Relaxed structures from a DFT study of these cases:
- Ta in place of one Pd atom in the top plane of the Pd(111) surface
- Ta in place of one Pd atom 2.3 Å below the Pd(111) surface
- Ta in place of one Pd atom 4.5 Å below the Pd(111) surface

They can include metastable forms, forms that only their symmetry keeps from distorting, and reference structures, such as a clean host or a free molecule. Many lattices were held, and may come from another functional. Learned potentials proposed many of the starting structures, and made any amorphous part.

A slab (53 Pd and 1 Ta atoms), relaxed in rev-vdW-DF2 with the first 18 atoms held:
54
Lattice="8.2915 0 0 -4.1457 7.1806 0 0 0 24.8" pbc="T T F"
Pd 0 1.596 5.5
Pd 2.764 1.596 5.5
Pd 5.528 1.596 5.5
Pd -1.382 3.989 5.5
Pd 1.382 3.989 5.5
Pd 4.146 3.989 5.5
Pd -2.764 6.383 5.5
Pd 0 6.383 5.5
Pd 2.764 6.383 5.5
Pd 1.382 0.798 7.757
Pd 4.146 0.798 7.757
Pd 6.91 0.798 7.757
Pd 0 3.191 7.757
Pd 2.764 3.191 7.757
Pd 5.528 3.191 7.757
Pd -1.382 5.585 7.757
Pd 1.382 5.585 7.757
Pd 4.146 5.585 7.757
Pd 0 0 10.013
Pd -1.38 2.394 10.004
Pd 1.379 2.394 10.004
Pd 4.145 2.394 10.006
Pd -2.763 4.789 10.004
Pd 0 4.787 9.986
Pd 2.762 4.789 10.004
Pd -1.383 7.179 10.004
Pd 1.382 7.179 10.004
Pd -0.001 1.597 12.27
Pd 2.761 1.595 12.258
Pd 5.529 1.595 12.258
Pd -1.379 3.992 12.251
Pd 1.378 3.991 12.251
Pd 4.145 3.992 12.258
Pd -2.764 6.383 12.27
Pd -0.001 6.379 12.251
Pd 2.762 6.383 12.271
Pd 1.378 0.797 14.531
Pd 4.144 0.797 14.526
Pd 6.911 0.797 14.531
Pd -0.001 3.193 14.527
Pd 2.761 3.193 14.526
Pd 5.528 3.193 14.526
Pd -1.383 5.585 14.527
Pd 1.379 5.585 14.527
Pd 4.144 5.589 14.531
Ta 4.145 2.394 16.543
Pd -0.001 0.001 16.787
Pd 2.787 0.052 16.813
Pd 5.502 0.052 16.814
Pd 1.437 2.391 16.813
Pd 6.852 2.391 16.813
Pd 2.794 4.742 16.813
Pd 5.495 4.742 16.813
Pd -0.001 4.788 16.774

A slab (53 Pd and 1 Ta atoms), relaxed in rev-vdW-DF2 with the first 18 atoms held:
54
Lattice="8.2915 0 0 -4.1457 7.1806 0 0 0 24.8" pbc="T T F"
Pd 0 1.596 5.5
Pd 2.764 1.596 5.5
Pd 5.528 1.596 5.5
Pd -1.382 3.989 5.5
Pd 1.382 3.989 5.5
Pd 4.146 3.989 5.5
Pd -2.764 6.383 5.5
Pd 0 6.383 5.5
Pd 2.764 6.383 5.5
Pd 1.382 0.798 7.757
Pd 4.146 0.798 7.757
Pd 6.91 0.798 7.757
Pd 0 3.191 7.757
Pd 2.764 3.191 7.757
Pd 5.528 3.191 7.757
Pd -1.382 5.585 7.757
Pd 1.382 5.585 7.757
Pd 4.146 5.585 7.757
Pd 0 0.003 10.002
Pd 2.766 0.001 10.012
Pd 5.526 0.002 10.012
Pd -1.381 2.395 10.003
Pd 1.381 2.395 10.003
Pd 4.146 2.392 10.012
Pd -2.761 4.786 10.002
Pd 0 4.786 10.003
Pd 2.761 4.786 10.002
Pd 0.001 1.597 12.263
Pd 2.783 1.586 12.291
Pd 5.509 1.587 12.291
Pd -1.381 3.991 12.264
Pd 1.383 3.99 12.263
Pd 4.146 3.992 12.253
Pd -2.765 6.383 12.252
Pd 0.001 6.406 12.291
Pd 2.766 6.383 12.252
Pd 1.419 0.798 14.512
Pd 6.875 0.798 14.512
Pd 0.001 3.193 14.51
Pd 2.784 3.163 14.512
Pd 5.509 3.163 14.512
Pd -1.364 5.619 14.512
Pd 1.366 5.618 14.512
Pd 4.147 5.587 14.485
Ta 4.146 0.8 14.587
Pd 0.001 0 16.745
Pd -2.764 4.79 16.745
Pd 2.767 4.79 16.745
Pd 2.781 0.011 16.775
Pd 5.513 0.011 16.774
Pd -1.378 2.397 16.78
Pd 1.381 2.397 16.78
Pd 4.147 2.377 16.775
Pd 0.001 4.786 16.78

A slab (53 Pd and 1 Ta atoms), relaxed in rev-vdW-DF2 with the first 18 atoms held:
54
Lattice="8.2915 0 0 -4.1457 7.1806 0 0 0 24.8" pbc="T T F"
Pd 0 1.596 5.5
Pd 2.764 1.596 5.5
Pd 5.528 1.596 5.5
Pd -1.382 3.989 5.5
Pd 1.382 3.989 5.5
Pd 4.146 3.989 5.5
Pd -2.764 6.383 5.5
Pd 0 6.383 5.5
Pd 2.764 6.383 5.5
Pd 1.382 0.798 7.757
Pd 4.146 0.798 7.757
Pd 6.91 0.798 7.757
Pd 0 3.191 7.757
Pd 2.764 3.191 7.757
Pd 5.528 3.191 7.757
Pd -1.382 5.585 7.757
Pd 1.382 5.585 7.757
Pd 4.146 5.585 7.757
Pd 0 0 10.009
Pd -1.382 2.394 10.009
Pd 1.382 2.394 10.009
Pd 4.145 2.396 10.003
Pd 0 4.808 10.032
Pd 2.765 4.786 10.002
Pd 5.525 4.786 10.002
Pd -1.365 7.171 10.032
Pd 1.365 7.171 10.032
Pd -0.001 1.596 12.26
Pd 2.777 1.571 12.26
Pd 5.512 1.571 12.26
Pd -1.368 4.015 12.26
Pd 1.366 4.015 12.26
Pd 4.145 3.99 12.254
Pd -2.736 6.383 12.26
Ta -0.001 6.383 12.283
Pd 2.734 6.383 12.26
Pd 1.377 0.8 14.514
Pd 4.144 0.787 14.485
Pd 6.912 0.8 14.514
Pd -0.002 3.187 14.514
Pd 2.765 3.193 14.507
Pd 5.524 3.193 14.507
Pd -1.374 5.591 14.485
Pd 1.371 5.591 14.485
Pd 4.144 5.582 14.506
Pd 1.383 2.393 16.776
Pd 4.144 2.397 16.779
Pd 6.905 2.394 16.777
Pd -0.001 4.788 16.765
Pd 2.766 4.784 16.779
Pd 5.523 4.784 16.779
Pd -1.382 7.178 16.765
Pd 1.379 7.179 16.766
Pd 4.144 7.176 16.777
